Relaxed surfaces of CdWN2 (P63/mmc)

Miller indices refer to the conventional cell with roughly a = 3.0 Å, c = 13.3 Å. A slab's termination, or an adsorbate's site, needn't be the most stable one. Unless it was free, the lattice is the bulk crystal's, which may come from another functional.

A (0001) slab (2 Cd, 4 N and 2 W atoms), relaxed in r2SCAN with the first 3 atoms held:
8
Lattice="2.964 0 0 -1.482 2.5669 0 0 0 25.8841" pbc="T T F"
Cd 0 0 11.876
N 0 0 14.008
W 0 1.711 15.195
N 0 0 7.486
W 1.482 0.856 8.529
N 0 0 9.787
N 0 0 16.35
Cd 0 0 18.599
